Relaxed point defects in SnGeTe2 (Pm)

Each is one defect in a periodic cell, named by the atoms that it adds and removes. Nearby atoms may have rearranged, and its site needn't be the most stable one. Unless it was free, the lattice is the bulk crystal's, which may come from another functional.

Tl in place of one Sn atom (Ge24Sn23Te48Tl, charge -1), relaxed in r2SCAN+rVV10:
96
Lattice="9.5232 0 -12.4266 3.9105 -8.6398 12.4682 -3.9105 -8.6398 -12.4682" pbc="T T T"
Te 5.62 -8.628 -21.76
Sn 0.913 -8.643 -18.674
Sn 5.387 -8.644 -18.676
Te 0.874 -8.636 -15.661
Te 5.349 -12.929 -15.645
Te 5.359 -8.634 -15.601
Te 5.363 -4.336 -15.646
Ge 2.779 -10.802 -15.405
Ge 7.244 -10.764 -15.392
Ge 2.777 -6.475 -15.405
Ge 7.244 -6.495 -15.392
Te 7.351 -15.072 -12.598
Te 2.911 -10.804 -12.615
Te 7.411 -10.808 -12.585
Te 2.913 -6.499 -12.609
Te 7.408 -6.497 -12.573
Te 7.357 -2.224 -12.603
Tl -3.819 -8.65 -12.485
Sn 0.63 -8.646 -12.456
Sn 5.121 -12.973 -12.431
Sn 5.093 -8.642 -12.45
Sn 5.117 -4.317 -12.442
Te 0.61 -12.953 -9.433
Te 5.09 -12.959 -9.408
Te 9.574 -12.965 -9.403
Te 0.603 -8.639 -9.428
Te 5.086 -8.634 -9.41
Te 9.578 -8.635 -9.395
Te 0.613 -4.316 -9.434
Te 5.095 -4.317 -9.418
Te 9.568 -4.303 -9.403
Ge 6.993 -15.127 -9.168
Ge -2.011 -10.751 -9.178
Ge 2.498 -10.794 -9.201
Ge 6.965 -10.791 -9.184
Ge -2.009 -6.501 -9.18
Ge 2.492 -6.483 -9.204
Ge 6.975 -6.473 -9.194
Ge 6.987 -2.15 -9.179
Te 2.648 -15.131 -6.411
Te 7.124 -15.134 -6.364
Te -1.832 -10.811 -6.378
Te 2.645 -10.812 -6.389
Te 7.127 -10.811 -6.368
Te -1.83 -6.493 -6.366
Te 2.644 -6.492 -6.389
Te 7.124 -6.491 -6.373
Te 2.648 -2.17 -6.41
Te 7.123 -2.173 -6.37
Sn 0.344 -12.963 -6.225
Sn 4.821 -12.962 -6.207
Sn 9.302 -12.963 -6.193
Sn 0.341 -8.641 -6.211
Sn 4.824 -8.642 -6.218
Sn 9.302 -8.639 -6.184
Sn 0.344 -4.322 -6.227
Sn 4.823 -4.321 -6.212
Sn 9.301 -4.322 -6.189
Te 0.336 -12.96 -3.206
Te 4.812 -12.946 -3.188
Te 0.319 -8.64 -3.199
Te 4.823 -8.635 -3.202
Te 9.292 -8.634 -3.168
Te 0.334 -4.318 -3.209
Te 4.813 -4.332 -3.194
Ge 2.253 -15.111 -2.983
Ge 2.21 -10.797 -2.967
Ge 6.712 -10.778 -2.954
Ge 2.208 -6.471 -2.966
Ge 6.72 -6.482 -2.962
Ge 2.246 -2.16 -2.993
Ge 11.17 -10.816 -2.914
Ge 11.158 -6.44 -2.905
Te 2.418 -15.085 -0.19
Te 2.359 -10.806 -0.163
Te 6.861 -10.794 -0.152
Te 2.361 -6.494 -0.164
Te 6.862 -6.506 -0.16
Te 2.42 -2.221 -0.195
Sn 0.06 -12.981 -0.002
Sn 4.542 -12.958 0.004
Sn 0.058 -8.639 0.015
Sn 4.549 -8.641 -0.002
Sn 9.042 -8.642 0.032
Sn 0.057 -4.304 0.002
Sn 4.546 -4.325 0.001
Te 4.529 -8.632 3.003
Te 9.015 -8.638 3.057
Ge 6.411 -10.794 3.238
Ge 6.407 -6.461 3.243
Ge 1.941 -10.801 3.259
Ge 1.938 -6.464 3.262
Te 2.079 -10.813 6.064
Te 2.08 -6.49 6.067
Sn 4.27 -8.643 6.235
Te 4.273 -8.639 9.194
